Relaxed structures from a DFT study of the etch step (*Ge)2(*GeBr)GeBr → the surface without it + GeBr2(g) (GeBr2 leaving, with its neighbour's Br; once the site has reacted with 1 Br2) on bare Ge(100), with buckled dimers (p(2×2))

They can include metastable forms and reference structures, such as a clean host or a free molecule. Learned potentials proposed many of the starting structures, and made any amorphous part.

A slab (Ge56H16), relaxed in r2SCAN+rVV10 with the first 32 atoms held:
72
Lattice="11.3135 0 0 0 11.3135 0 0 0 25" pbc="T T F"
H 3.683 0.842 6.007
H 9.322 0.855 6
H 4.815 1.974 6.007
H 10.459 1.992 6
H 0.855 3.665 6
H 6.498 3.683 6.007
H 1.992 4.802 6
H 7.63 4.815 6.007
H 3.665 6.511 6
H 9.34 6.498 6.007
H 4.802 7.649 6
H 10.472 7.63 6.007
H 0.842 9.34 6.007
H 6.511 9.322 6
H 1.974 10.472 6.007
H 7.649 10.459 6
Ge 2.828 0 6.938
Ge 8.485 0 6.938
Ge 0 2.828 6.938
Ge 5.657 2.828 6.938
Ge 2.828 5.657 6.938
Ge 8.485 5.657 6.938
Ge 0 8.485 6.938
Ge 5.657 8.485 6.938
Ge 1.414 1.414 8.352
Ge 7.071 1.414 8.352
Ge 4.243 4.243 8.352
Ge 9.899 4.243 8.352
Ge 1.414 7.071 8.352
Ge 7.071 7.071 8.352
Ge 4.243 9.899 8.352
Ge 9.899 9.899 8.352
Ge 11.306 0.007 9.76
Ge 8.532 2.781 9.759
Ge 2.781 2.876 9.758
Ge 0.007 5.65 9.761
Ge 5.649 5.664 9.761
Ge 2.875 8.438 9.759
Ge 8.438 8.532 9.759
Ge 5.664 11.306 9.761
Ge 4.215 1.438 11.078
Ge 7.094 4.215 11.078
Ge 9.873 7.096 11.078
Ge 1.438 9.873 11.078
Ge 9.923 1.392 11.263
Ge 1.392 4.266 11.263
Ge 4.266 7.049 11.263
Ge 7.048 9.923 11.263
Ge 2.826 -0.001 12.465
Ge 5.655 2.825 12.465
Ge 8.483 5.656 12.464
Ge 11.312 8.485 12.466
Ge 8.486 0 12.721
Ge 0.001 2.829 12.72
Ge 2.829 5.657 12.72
Ge 5.657 8.487 12.72
Ge 1.567 1.446 14.058
Ge 7.105 1.567 14.059
Ge 4.212 4.091 14.057
Ge 9.75 4.215 14.055
Ge 7.223 7.103 14.057
Ge 1.449 7.226 14.058
Ge 9.87 9.748 14.058
Ge 4.092 9.872 14.056
Ge 4.965 0.698 14.841
Ge 6.353 4.963 14.838
Ge 10.623 6.354 14.839
Ge 0.697 10.619 14.841
Ge 3.272 2.388 15.669
Ge 8.046 3.274 15.667
Ge 8.928 8.043 15.669
Ge 2.389 8.931 15.67

A slab (Br2Ge56H16), relaxed in r2SCAN+rVV10 with the first 32 atoms held:
74
Lattice="11.3135 0 0 0 11.3135 0 0 0 25" pbc="T T F"
H 3.683 0.842 6.007
H 9.322 0.855 6
H 4.815 1.974 6.007
H 10.459 1.992 6
H 0.855 3.665 6
H 6.498 3.683 6.007
H 1.992 4.802 6
H 7.63 4.815 6.007
H 3.665 6.511 6
H 9.34 6.498 6.007
H 4.802 7.649 6
H 10.472 7.63 6.007
H 0.842 9.34 6.007
H 6.511 9.322 6
H 1.974 10.472 6.007
H 7.649 10.459 6
Ge 2.828 0 6.938
Ge 8.485 0 6.938
Ge 0 2.828 6.938
Ge 5.657 2.828 6.938
Ge 2.828 5.657 6.938
Ge 8.485 5.657 6.938
Ge 0 8.485 6.938
Ge 5.657 8.485 6.938
Ge 1.414 1.414 8.352
Ge 7.071 1.414 8.352
Ge 4.243 4.243 8.352
Ge 9.899 4.243 8.352
Ge 1.414 7.071 8.352
Ge 7.071 7.071 8.352
Ge 4.243 9.899 8.352
Ge 9.899 9.899 8.352
Ge 11.303 0.003 9.763
Ge 8.515 2.798 9.763
Ge 2.81 2.861 9.76
Ge 0.017 5.638 9.754
Ge 5.629 5.688 9.755
Ge 2.863 8.449 9.77
Ge 8.448 8.512 9.758
Ge 5.674 11.3 9.756
Ge 4.232 1.408 11.097
Ge 7.056 4.237 11.071
Ge 9.891 7.073 11.084
Ge 1.427 9.882 11.104
Ge 9.914 1.403 11.249
Ge 1.419 4.265 11.239
Ge 7.049 9.901 11.245
Ge 4.258 7.067 11.28
Ge 5.624 2.877 12.474
Ge 8.414 5.696 12.456
Ge 11.295 8.479 12.495
Ge 2.835 11.294 12.486
Ge 0.066 2.786 12.678
Ge 2.829 5.643 12.727
Ge 5.645 8.522 12.739
Ge 8.509 11.282 12.685
Ge 6.961 1.385 13.982
Ge 9.934 4.324 13.97
Ge 1.617 1.461 14.086
Ge 4.174 4.059 14.074
Ge 7.222 7.146 14.054
Ge 1.493 7.245 14.078
Ge 9.873 9.761 14.089
Ge 4.103 9.938 14.064
Ge 7.834 3.479 14.796
Ge 0.721 10.629 14.832
Ge 10.624 6.501 14.864
Ge 6.066 5.251 15.112
Ge 4.992 0.601 15.258
Ge 8.86 8.103 15.719
Ge 2.422 8.958 15.665
Ge 3.243 2.438 15.779
Br 5.915 11.123 17.281
Br 5.849 5.489 17.43

A slab (Br2Ge56H16), relaxed in r2SCAN+rVV10 with the first 32 atoms held:
74
Lattice="11.3135 0 0 0 11.3135 0 0 0 25" pbc="T T F"
H 3.683 0.842 6.007
H 9.322 0.855 6
H 4.815 1.974 6.007
H 10.459 1.992 6
H 0.855 3.665 6
H 6.498 3.683 6.007
H 1.992 4.802 6
H 7.63 4.815 6.007
H 3.665 6.511 6
H 9.34 6.498 6.007
H 4.802 7.649 6
H 10.472 7.63 6.007
H 0.842 9.34 6.007
H 6.511 9.322 6
H 1.974 10.472 6.007
H 7.649 10.459 6
Ge 2.828 0 6.938
Ge 8.485 0 6.938
Ge 0 2.828 6.938
Ge 5.657 2.828 6.938
Ge 2.828 5.657 6.938
Ge 8.485 5.657 6.938
Ge 0 8.485 6.938
Ge 5.657 8.485 6.938
Ge 1.414 1.414 8.352
Ge 7.071 1.414 8.352
Ge 4.243 4.243 8.352
Ge 9.899 4.243 8.352
Ge 1.414 7.071 8.352
Ge 7.071 7.071 8.352
Ge 4.243 9.899 8.352
Ge 9.899 9.899 8.352
Ge 11.302 0.002 9.764
Ge 8.529 2.786 9.753
Ge 2.791 2.87 9.767
Ge 0.016 5.64 9.758
Ge 5.647 5.67 9.757
Ge 2.857 8.446 9.756
Ge 8.445 8.528 9.761
Ge 5.667 11.312 9.761
Ge 4.224 1.43 11.095
Ge 7.086 4.215 11.074
Ge 9.894 7.092 11.072
Ge 1.436 9.878 11.099
Ge 4.252 7.056 11.241
Ge 9.918 1.399 11.25
Ge 1.393 4.258 11.269
Ge 7.052 9.924 11.257
Ge 8.493 5.659 12.438
Ge 2.813 0.022 12.474
Ge 5.664 2.836 12.488
Ge 11.28 8.491 12.487
Ge 8.464 0.031 12.71
Ge 0.016 2.796 12.72
Ge 2.833 5.668 12.715
Ge 5.599 8.531 12.691
Ge 1.549 1.386 14.048
Ge 9.738 4.177 14.017
Ge 7.067 7.011 13.964
Ge 9.98 9.908 14.02
Ge 7.101 1.577 14.092
Ge 4.163 4.075 14.073
Ge 1.518 7.287 14.061
Ge 4.06 9.897 14.078
Ge 4.936 0.73 14.842
Ge 10.789 6.22 14.784
Ge 6.312 4.88 14.878
Ge 9.007 7.951 15.133
Ge 0.616 10.763 15.253
Ge 3.208 2.379 15.665
Ge 8.085 3.261 15.708
Ge 2.4 8.951 15.754
Br 11.129 0.289 17.305
Br 8.628 8.151 17.427

A slab (Br2Ge56H16), relaxed in r2SCAN+rVV10 with the first 32 atoms held:
74
Lattice="11.3135 0 0 0 11.3135 0 0 0 25" pbc="T T F"
H 3.683 0.842 6.007
H 9.322 0.855 6
H 4.815 1.974 6.007
H 10.459 1.992 6
H 0.855 3.665 6
H 6.498 3.683 6.007
H 1.992 4.802 6
H 7.63 4.815 6.007
H 3.665 6.511 6
H 9.34 6.498 6.007
H 4.802 7.649 6
H 10.472 7.63 6.007
H 0.842 9.34 6.007
H 6.511 9.322 6
H 1.974 10.472 6.007
H 7.649 10.459 6
Ge 2.828 0 6.938
Ge 8.485 0 6.938
Ge 0 2.828 6.938
Ge 5.657 2.828 6.938
Ge 2.828 5.657 6.938
Ge 8.485 5.657 6.938
Ge 0 8.485 6.938
Ge 5.657 8.485 6.938
Ge 1.414 1.414 8.352
Ge 7.071 1.414 8.352
Ge 4.243 4.243 8.352
Ge 9.899 4.243 8.352
Ge 1.414 7.071 8.352
Ge 7.071 7.071 8.352
Ge 4.243 9.899 8.352
Ge 9.899 9.899 8.352
Ge 11.305 0.011 9.756
Ge 8.524 2.79 9.757
Ge 2.784 2.873 9.765
Ge 0.017 5.641 9.76
Ge 5.645 5.665 9.756
Ge 2.866 8.446 9.757
Ge 8.449 8.521 9.759
Ge 5.661 11.31 9.767
Ge 4.215 1.44 11.1
Ge 7.087 4.225 11.079
Ge 9.888 7.084 11.078
Ge 1.431 9.883 11.079
Ge 9.926 1.403 11.251
Ge 1.397 4.259 11.275
Ge 4.253 7.045 11.251
Ge 7.056 9.915 11.254
Ge 8.513 5.624 12.447
Ge 0.033 8.458 12.449
Ge 5.667 2.828 12.485
Ge 2.826 11.302 12.484
Ge 8.476 0.02 12.698
Ge 11.305 2.824 12.732
Ge 2.832 5.666 12.732
Ge 5.636 8.496 12.698
Ge 9.739 4.221 14.046
Ge 7.13 7.005 13.986
Ge 1.438 7.235 14.048
Ge 9.964 9.839 13.989
Ge 1.572 1.455 14.076
Ge 7.112 1.563 14.08
Ge 4.198 4.083 14.076
Ge 4.093 9.862 14.078
Ge 4.969 0.691 14.851
Ge 6.356 4.872 14.879
Ge 0.783 10.613 14.883
Ge 10.866 6.106 15.158
Ge 9.076 7.892 15.201
Ge 3.273 2.382 15.69
Ge 8.101 3.238 15.702
Ge 2.421 8.872 15.703
Br 0.074 5.582 17.374
Br 8.462 8.505 17.368

A slab (Ge55H16), relaxed in r2SCAN+rVV10 with the first 32 atoms held:
71
Lattice="11.3135 0 0 0 11.3135 0 0 0 25" pbc="T T F"
H 3.683 0.842 6.007
H 9.322 0.855 6
H 4.815 1.974 6.007
H 10.459 1.992 6
H 0.855 3.665 6
H 6.498 3.683 6.007
H 1.992 4.802 6
H 7.63 4.815 6.007
H 3.665 6.511 6
H 9.34 6.498 6.007
H 4.802 7.649 6
H 10.472 7.63 6.007
H 0.842 9.34 6.007
H 6.511 9.322 6
H 1.974 10.472 6.007
H 7.649 10.459 6
Ge 2.828 0 6.938
Ge 8.485 0 6.938
Ge 0 2.828 6.938
Ge 5.657 2.828 6.938
Ge 2.828 5.657 6.938
Ge 8.485 5.657 6.938
Ge 0 8.485 6.938
Ge 5.657 8.485 6.938
Ge 1.414 1.414 8.352
Ge 7.071 1.414 8.352
Ge 4.243 4.243 8.352
Ge 9.899 4.243 8.352
Ge 1.414 7.071 8.352
Ge 7.071 7.071 8.352
Ge 4.243 9.899 8.352
Ge 9.899 9.899 8.352
Ge 5.651 0.009 9.75
Ge 8.524 2.796 9.768
Ge 2.779 2.877 9.756
Ge 0.004 5.655 9.759
Ge 5.655 5.672 9.772
Ge 2.872 8.437 9.776
Ge 8.43 8.535 9.756
Ge 11.308 11.311 9.766
Ge 4.219 1.453 11.082
Ge 7.127 4.262 11.114
Ge 9.893 7.123 11.071
Ge 1.428 9.861 11.108
Ge 9.908 1.378 11.244
Ge 1.388 4.257 11.25
Ge 7.019 9.931 11.228
Ge 4.267 7.035 11.284
Ge 2.83 0.004 12.465
Ge 5.647 2.889 12.463
Ge 8.541 5.714 12.523
Ge 11.282 8.491 12.534
Ge 0 2.787 12.696
Ge 2.789 5.657 12.729
Ge 5.685 8.49 12.726
Ge 8.476 11.28 12.687
Ge 1.496 1.351 14.035
Ge 7.028 1.493 13.978
Ge 4.165 4.091 14.06
Ge 9.912 4.27 14.073
Ge 1.293 7.087 14.093
Ge 7.403 7.271 14.111
Ge 9.607 9.576 14.12
Ge 4.043 9.802 14.053
Ge 4.865 0.657 14.809
Ge 6.374 5.068 14.752
Ge 0.539 10.442 14.778
Ge 7.987 3.32 15.345
Ge 10.568 6.304 15.288
Ge 2.295 8.851 15.618
Ge 3.206 2.344 15.656

A slab (Ge55H16), relaxed in r2SCAN+rVV10 with the first 32 atoms held:
71
Lattice="11.3135 0 0 0 11.3135 0 0 0 25" pbc="T T F"
H 3.683 0.842 6.007
H 9.322 0.855 6
H 4.815 1.974 6.007
H 10.459 1.992 6
H 0.855 3.665 6
H 6.498 3.683 6.007
H 1.992 4.802 6
H 7.63 4.815 6.007
H 3.665 6.511 6
H 9.34 6.498 6.007
H 4.802 7.649 6
H 10.472 7.63 6.007
H 0.842 9.34 6.007
H 6.511 9.322 6
H 1.974 10.472 6.007
H 7.649 10.459 6
Ge 2.828 0 6.938
Ge 8.485 0 6.938
Ge 0 2.828 6.938
Ge 5.657 2.828 6.938
Ge 2.828 5.657 6.938
Ge 8.485 5.657 6.938
Ge 0 8.485 6.938
Ge 5.657 8.485 6.938
Ge 1.414 1.414 8.352
Ge 7.071 1.414 8.352
Ge 4.243 4.243 8.352
Ge 9.899 4.243 8.352
Ge 1.414 7.071 8.352
Ge 7.071 7.071 8.352
Ge 4.243 9.899 8.352
Ge 9.899 9.899 8.352
Ge 8.432 8.538 9.747
Ge 11.304 0.016 9.767
Ge 8.529 2.788 9.762
Ge 2.798 2.859 9.757
Ge 0.017 5.639 9.761
Ge 5.643 5.665 9.767
Ge 2.869 8.441 9.762
Ge 5.662 11.308 9.763
Ge 9.866 7.101 11.046
Ge 4.227 1.43 11.104
Ge 7.101 4.23 11.082
Ge 1.427 9.87 11.08
Ge 9.923 1.411 11.279
Ge 1.415 4.24 11.256
Ge 4.248 7.049 11.277
Ge 7.045 9.926 11.261
Ge 0.01 8.431 12.448
Ge 5.683 2.824 12.483
Ge 8.542 5.643 12.452
Ge 2.831 11.288 12.483
Ge 8.487 -0.001 12.724
Ge 2.798 5.648 12.748
Ge 5.658 8.484 12.723
Ge 0.005 2.864 12.753
Ge 1.561 1.427 14.067
Ge 7.158 1.6 14.085
Ge 4.231 4.093 14.069
Ge 9.888 4.427 14.083
Ge 1.252 7.098 14.068
Ge 7.237 7.089 14.051
Ge 9.879 9.73 14.051
Ge 4.057 9.813 14.083
Ge 4.969 0.689 14.848
Ge 6.399 4.95 14.843
Ge 0.707 10.571 14.84
Ge 9.392 7.574 15.303
Ge 3.29 2.365 15.658
Ge 8.156 3.363 15.715
Ge 2.297 8.818 15.716

A slab (Ge55H16), relaxed in r2SCAN+rVV10 with the first 32 atoms held:
71
Lattice="11.3135 0 0 0 11.3135 0 0 0 25" pbc="T T F"
H 3.683 0.842 6.007
H 9.322 0.855 6
H 4.815 1.974 6.007
H 10.459 1.992 6
H 0.855 3.665 6
H 6.498 3.683 6.007
H 1.992 4.802 6
H 7.63 4.815 6.007
H 3.665 6.511 6
H 9.34 6.498 6.007
H 4.802 7.649 6
H 10.472 7.63 6.007
H 0.842 9.34 6.007
H 6.511 9.322 6
H 1.974 10.472 6.007
H 7.649 10.459 6
Ge 2.828 0 6.938
Ge 8.485 0 6.938
Ge 0 2.828 6.938
Ge 5.657 2.828 6.938
Ge 2.828 5.657 6.938
Ge 8.485 5.657 6.938
Ge 0 8.485 6.938
Ge 5.657 8.485 6.938
Ge 1.414 1.414 8.352
Ge 7.071 1.414 8.352
Ge 4.243 4.243 8.352
Ge 9.899 4.243 8.352
Ge 1.414 7.071 8.352
Ge 7.071 7.071 8.352
Ge 4.243 9.899 8.352
Ge 9.899 9.899 8.352
Ge 11.302 0.015 9.759
Ge 8.528 2.792 9.763
Ge 2.79 2.866 9.765
Ge 0.018 5.639 9.762
Ge 5.642 5.668 9.759
Ge 2.865 8.442 9.763
Ge 8.441 8.529 9.755
Ge 5.664 11.306 9.764
Ge 4.225 1.432 11.1
Ge 7.095 4.237 11.08
Ge 9.878 7.092 11.064
Ge 1.419 9.875 11.079
Ge 9.924 1.405 11.265
Ge 1.405 4.252 11.272
Ge 4.252 7.047 11.265
Ge 7.051 9.92 11.258
Ge 5.682 2.826 12.477
Ge 8.535 5.643 12.467
Ge 0.014 8.435 12.467
Ge 2.83 11.288 12.477
Ge 11.306 2.848 12.749
Ge 2.81 5.664 12.749
Ge 5.658 8.479 12.713
Ge 8.492 11.312 12.713
Ge 1.561 1.427 14.06
Ge 7.144 1.579 14.07
Ge 4.23 4.096 14.06
Ge 9.787 4.309 14.076
Ge 7.22 7.091 14.062
Ge 1.349 7.184 14.075
Ge 4.079 9.827 14.07
Ge 9.88 9.751 14.062
Ge 4.968 0.689 14.822
Ge 6.392 4.94 14.842
Ge 0.717 10.579 14.843
Ge 9.388 7.583 15.251
Ge 3.291 2.367 15.649
Ge 8.107 3.312 15.709
Ge 2.345 8.864 15.709

A slab (Ge55H18), relaxed in r2SCAN+rVV10 with the first 32 atoms held:
73
Lattice="11.3135 0 0 0 11.3135 0 0 0 25" pbc="T T F"
H 3.683 0.842 6.007
H 9.322 0.855 6
H 4.815 1.974 6.007
H 10.459 1.992 6
H 0.855 3.665 6
H 6.498 3.683 6.007
H 1.992 4.802 6
H 7.63 4.815 6.007
H 3.665 6.511 6
H 9.34 6.498 6.007
H 4.802 7.648 6
H 10.472 7.63 6.007
H 0.842 9.34 6.007
H 6.511 9.322 6
H 1.974 10.472 6.007
H 7.648 10.459 6
Ge 2.828 0 6.938
Ge 8.485 0 6.938
Ge 0 2.828 6.938
Ge 5.657 2.828 6.938
Ge 2.828 5.657 6.938
Ge 8.485 5.657 6.938
Ge 0 8.485 6.938
Ge 5.657 8.485 6.938
Ge 1.414 1.414 8.352
Ge 7.071 1.414 8.352
Ge 4.243 4.243 8.352
Ge 9.899 4.243 8.352
Ge 1.414 7.071 8.352
Ge 7.071 7.071 8.352
Ge 4.243 9.899 8.352
Ge 9.899 9.899 8.352
Ge 8.53 2.803 9.747
Ge 11.306 0.003 9.761
Ge 2.776 2.877 9.753
Ge 5.65 5.66 9.776
Ge 11.312 5.658 9.756
Ge 2.873 8.445 9.769
Ge 8.443 8.529 9.753
Ge 5.651 11.303 9.772
Ge 4.163 1.415 11.099
Ge 7.083 4.191 11.101
Ge 9.806 7.031 11.087
Ge 1.36 9.805 11.101
Ge 9.958 1.447 11.222
Ge 1.429 4.308 11.238
Ge 7.062 9.923 11.247
Ge 4.297 7.089 11.273
Ge 5.606 2.806 12.475
Ge 8.485 5.576 12.545
Ge 11.233 8.383 12.49
Ge 2.779 11.219 12.492
Ge 8.488 0.085 12.628
Ge 0.036 2.896 12.69
Ge 2.856 5.702 12.713
Ge 5.816 8.408 12.744
Ge 10.094 10.051 13.871
Ge 7.179 1.62 14.046
Ge 1.762 1.724 14.036
Ge 4.385 4.258 14.037
Ge 4.286 9.915 13.981
Ge 9.889 4.287 14.103
Ge 1.258 7.042 14.083
Ge 7.569 7.282 14.211
Ge 6.577 5.128 14.742
Ge 5.06 0.772 14.825
Ge 0.859 10.958 14.758
H 9.484 9.411 15.129
Ge 2.35 8.995 15.168
Ge 10.504 6.362 15.326
Ge 8.115 3.323 15.627
Ge 3.459 2.556 15.659
H 2.557 8.832 16.684

A slab (Ge55H16), relaxed in r2SCAN+rVV10 with the first 32 atoms held:
71
Lattice="11.3135 0 0 0 11.3135 0 0 0 25" pbc="T T F"
H 3.683 0.842 6.007
H 9.322 0.855 6
H 4.815 1.974 6.007
H 10.459 1.992 6
H 0.855 3.665 6
H 6.498 3.683 6.007
H 1.992 4.802 6
H 7.63 4.815 6.007
H 3.665 6.511 6
H 9.34 6.498 6.007
H 4.802 7.648 6
H 10.472 7.63 6.007
H 0.842 9.34 6.007
H 6.511 9.322 6
H 1.974 10.472 6.007
H 7.648 10.459 6
Ge 2.828 0 6.938
Ge 8.485 0 6.938
Ge 0 2.828 6.938
Ge 5.657 2.828 6.938
Ge 2.828 5.657 6.938
Ge 8.485 5.657 6.938
Ge 0 8.485 6.938
Ge 5.657 8.485 6.938
Ge 1.414 1.414 8.352
Ge 7.071 1.414 8.352
Ge 4.243 4.243 8.352
Ge 9.899 4.243 8.352
Ge 1.414 7.071 8.352
Ge 7.071 7.071 8.352
Ge 4.243 9.899 8.352
Ge 9.899 9.899 8.352
Ge 5.651 0 9.754
Ge 11.296 0.005 9.768
Ge 8.535 2.786 9.775
Ge 2.784 2.871 9.754
Ge -0.001 5.653 9.76
Ge 5.662 5.655 9.771
Ge 2.859 8.453 9.762
Ge 8.442 8.535 9.756
Ge 4.196 1.423 11.089
Ge 7.102 4.209 11.121
Ge 9.826 7.052 11.084
Ge 1.373 9.832 11.107
Ge 1.406 4.273 11.238
Ge 4.279 7.077 11.232
Ge 7.054 9.949 11.229
Ge 9.943 1.401 11.281
Ge 5.632 2.808 12.484
Ge 11.24 8.427 12.518
Ge 2.727 11.312 12.48
Ge 8.459 5.669 12.559
Ge 0.006 2.89 12.724
Ge 2.892 5.65 12.675
Ge 5.733 8.455 12.678
Ge 8.501 11.29 12.72
Ge 4.267 9.997 13.928
Ge 4.344 4.202 14.043
Ge 1.626 1.596 14.076
Ge 7.221 1.632 14.062
Ge 9.9 4.377 14.098
Ge 1.368 7.011 14.051
Ge 9.768 9.633 14.119
Ge 7.432 7.387 14.168
Ge 0.558 10.777 14.705
Ge 5.048 0.858 14.81
Ge 6.542 5.156 14.755
Ge 2.272 9.094 14.976
Ge 10.654 6.413 15.316
Ge 8.13 3.39 15.624
Ge 3.356 2.516 15.676
